Relaxed surfaces of NaBa3TaO6 (R-3c)

Miller indices refer to the conventional cell with roughly a = 10.2 Å, c = 12.4 Å. A slab's termination, or an adsorbate's site, needn't be the most stable one. Unless it was free, the lattice is the bulk crystal's, which may come from another functional.

A (01-12) slab (18 Ba, 6 Na, 36 O and 6 Ta atoms), relaxed in r2SCAN:
66
Lattice="7.153 0 0 0 10.2959 0 0 0 30.6791" pbc="T T F"
Na 5.313 0.151 7.948
Ba 4.809 6.588 8.164
O 3.717 4.181 8.74
O 7.118 1.094 8.771
O 2.724 6.763 9.343
O 5.972 8.712 9.266
Ba 2.33 1.849 9.657
Ba 5.936 3.273 9.802
O 4.705 0.747 10.135
O 1.212 4.426 10.265
Ta 3.024 5.099 10.362
Ta 6.693 10.273 10.352
O 5.076 5.819 10.486
O 1.349 9.668 10.595
Ba 0.231 6.998 11.023
Ba 3.719 8.547 11.09
O 7.101 1.622 11.508
O 3.606 3.505 11.474
O 6.133 9.333 12.048
O 2.665 6.103 12.069
Na 4.755 5.176 12.828
Na 1.107 0.02 12.894
Ba 4.726 1.501 12.867
Ba 1.159 3.621 12.911
O 6.858 6.105 13.624
O 3.245 9.338 13.631
O 2.306 1.639 14.283
O 5.896 3.511 14.278
Ba 2.121 6.957 14.581
Ba 5.693 8.475 14.572
O 4.488 5.81 15.18
O 0.903 9.645 15.198
Ta 2.806 0 15.34
Ta 6.383 5.148 15.34
O 4.709 0.651 15.481
O 1.125 4.486 15.5
Ba 7.072 1.82 16.107
Ba 3.492 3.339 16.098
O 6.87 6.784 16.401
O 3.306 8.657 16.396
O 2.368 0.958 17.048
O 5.907 4.191 17.055
Ba 4.453 6.675 17.768
Ba 0.886 8.795 17.812
Na 4.505 10.276 17.785
Na 0.858 5.119 17.851
O 6.633 0.963 18.631
O 2.947 4.193 18.61
O 2.007 6.791 19.205
O 5.664 8.674 19.171
Ba 1.894 1.749 19.59
Ba 5.382 3.298 19.656
O 4.263 0.628 20.084
O 0.537 4.477 20.193
Ta 6.073 0.023 20.327
Ta 2.588 5.197 20.317
O 4.4 5.87 20.414
O 0.907 9.549 20.544
Ba 6.829 7.023 20.877
Ba 3.282 8.447 21.022
O 2.889 3.533 21.336
O 6.793 1.583 21.413
O 1.896 6.115 21.939
O 5.647 9.202 21.908
Ba 0.804 3.708 22.515
Na 0.3 10.145 22.731

A (12-32) slab (24 Ba, 8 Na, 48 O and 8 Ta atoms), relaxed in r2SCAN:
88
Lattice="9.9327 0 0 -0.3698 12.5313 0 0 0 27.5383" pbc="T T F"
Na 7.147 3.07 7.866
Ba 0.141 7.06 8.091
O 8.368 5.163 8.186
O 9.446 2.436 8.351
O 5.207 1.985 8.479
O 1.22 4.811 8.578
Ba 2.103 1.839 8.715
Ba 5.206 12.24 8.92
O 0.492 11.926 9.047
Ta 9.537 4.066 9.322
O 7.707 11.199 9.266
O 1.153 9.178 9.364
O 8.47 8.571 9.528
Ta 9.423 10.362 9.541
Ba 3.597 8.35 9.94
Ba 7.03 6.303 10.072
O 7.832 3.495 10.378
O 4.428 5.764 10.394
Ba 8.835 0.982 10.53
O 0.78 3.031 10.723
Na 2.067 5.106 10.727
O 9.568 5.717 10.693
Ba 5.271 3.007 10.793
Na 1.93 11.352 10.751
O 3.511 0.836 10.855
O 4.164 10.703 11.01
O 6.297 0.382 11.333
O 9.515 10.613 11.387
Ba 6.754 10.094 11.715
Ba 0.132 7.908 11.924
O 5.431 7.876 11.881
O 2.673 7.235 11.993
Ta 4.207 12.391 12.236
Ta 4.428 6.131 12.329
O 6.146 5.212 12.589
O 3.342 4.539 12.75
Ba 2.005 2.14 12.823
Ba 8.688 4.208 12.752
O 2.506 11.77 13.089
O 9.388 1.264 13.272
O 4.649 1.456 13.394
Ba 3.508 9.241 13.599
O 5.279 11.346 13.599
Na 7.02 0.826 13.663
Na 6.77 7.16 13.875
O 8.141 9.172 13.939
Ba -0.021 11.277 13.939
O 9.141 6.531 14.144
O 4.402 6.723 14.266
O 0.981 8.748 14.449
Ba 1.852 5.847 14.715
O 0.515 3.447 14.789
Ba 5.102 3.779 14.787
O 7.643 2.775 14.949
Ta 9.361 1.855 15.209
Ta 9.213 8.127 15.302
O 1.184 0.752 15.546
Ba 3.725 0.078 15.614
O 8.359 0.11 15.657
Ba 6.666 10.424 15.823
O 7.492 7.605 16.205
O 3.905 9.905 16.151
O 9.256 9.815 16.528
Ba 8.519 4.98 16.745
O 0.345 7.151 16.683
O 4.221 2.27 16.845
Na 1.79 2.881 16.811
O 3.077 4.956 16.815
Na 1.557 9.167 16.787
Ba 4.955 7.005 17.008
O 9.362 2.223 17.144
O 5.958 4.492 17.16
Ba 6.76 1.683 17.466
Ba -0.11 12.168 17.599
Ta 3.997 10.156 17.997
O 4.949 11.947 18.011
Ta 4.253 3.921 18.216
O 2.334 11.34 18.175
O 5.713 9.319 18.272
O 2.996 8.592 18.491
Ba 8.214 8.278 18.618
Ba 1.754 6.148 18.823
O 2.637 3.175 18.96
O 8.583 6.001 19.059
O 4.343 5.551 19.188
Ba 3.716 0.927 19.447
O 5.422 2.824 19.352
Na 6.643 4.917 19.672

A (21-34) slab (30 Ba, 10 Na, 60 O and 10 Ta atoms), relaxed in r2SCAN:
110
Lattice="7.153 0 0 0.5135 22.8564 0 0 0 28.0815" pbc="T T F"
O 6.306 19.719 8.137
O 7.41 22.595 8.615
Ba 0.648 17.8 9.017
Ba 1.472 13.941 9.113
O 1.225 8.997 9.322
Na 1.438 3.654 9.414
O 2.896 16.389 9.371
Ta 6.877 20.958 9.441
O 2.417 11.516 9.493
Ba 4.067 19.057 9.463
O 1.641 20.233 9.499
Ba 2.6 22.775 9.624
Na 4.904 15.294 9.715
O 3.383 2.698 9.793
O 5.007 21.616 9.82
Ta 2.922 9.656 9.923
O 6.285 13.369 10.112
O 3.465 7.691 10.151
O 4.768 10.168 10.181
Ba 5.637 1.274 10.285
Ba 4.443 5.428 10.282
Ba 7.095 10.89 10.726
O 7.062 15.927 10.683
O 6.452 19.344 10.802
Ba 1.051 7.216 11.134
O 0.91 2.287 11.163
O 2.23 4.775 11.313
O 7.408 21.999 11.308
O 1.476 13.699 11.631
Ta 2.809 2.753 11.713
O 2.456 9.815 11.738
Ba 3.78 12.333 11.704
Ta 6.668 14.251 11.844
Na 1.358 19.966 11.827
Na 4.77 8.54 11.861
O 3.296 0.884 11.982
O 4.782 14.864 12.022
Ba 2.397 16.23 11.973
O 3.527 18.763 12.083
O 4.633 3.443 12.172
O 5.835 6.441 12.35
Ba 5.036 21.249 12.451
Ba 5.96 17.577 12.621
O 6.806 9.061 12.946
O 6.271 12.617 12.898
Ba 7.024 4.106 13.225
Ba 0.858 0.3 13.316
O 7.189 15.24 13.498
O 2.28 2.966 13.629
O 1.178 18.342 13.623
Ba 3.509 5.5 13.838
O 1.123 6.804 13.827
O 2.546 20.814 13.778
Ta 6.383 7.456 14.041
Na 1.207 13.161 14.028
Ta 3.063 18.884 14.041
Na 4.405 1.752 14.053
Ba 2.103 9.412 14.243
O 4.489 8.108 14.255
O 3.58 16.955 14.303
O 3.333 11.947 14.452
O 4.948 19.427 14.459
O 6.09 22.529 14.584
Ba 4.754 14.613 14.766
Ba 5.741 10.807 14.856
O 5.96 5.852 15.135
O 6.495 2.295 15.184
Ba 7.319 20.192 15.461
Ba 1.09 16.52 15.63
O 6.931 8.471 15.732
O 0.979 11.47 15.91
O 2.599 19.006 15.998
O 0.83 0.049 16.059
O 2.316 14.028 16.1
Ba 3.729 21.539 16.109
Ta 6.097 0.662 16.237
Na 0.843 6.373 16.22
O 3.156 5.097 16.344
Na 4.768 17.803 16.254
Ba 1.832 2.579 16.377
Ta 2.803 12.16 16.369
O 4.137 1.214 16.45
O 3.382 10.138 16.768
O 5.871 15.77 16.774
Ba 4.561 7.696 16.947
O 4.703 12.625 16.919
O 6.827 18.425 17.28
Ba 5.671 4.023 17.356
O 6.217 21.842 17.399
Ba 1.169 9.484 17.8
Ba 7.129 13.638 17.797
O 0.844 4.744 17.901
O 2.147 7.221 17.93
O 6.48 1.544 17.969
Ta 2.691 5.256 18.159
O 2.229 12.214 18.289
O 1.119 16.153 18.261
Na 1.222 22.475 18.367
Ba 3.526 14.993 18.457
O 3.195 3.397 18.589
Ta 6.402 16.811 18.64
O 4.485 17.536 18.583
Ba 2.059 18.711 18.618
Na 4.174 11.258 18.668
O 3.23 21.38 18.711
O 4.387 5.916 18.76
Ba 4.141 0.972 18.969
Ba 5.478 19.969 19.064
O 5.869 15.174 19.467
O 6.973 18.05 19.944
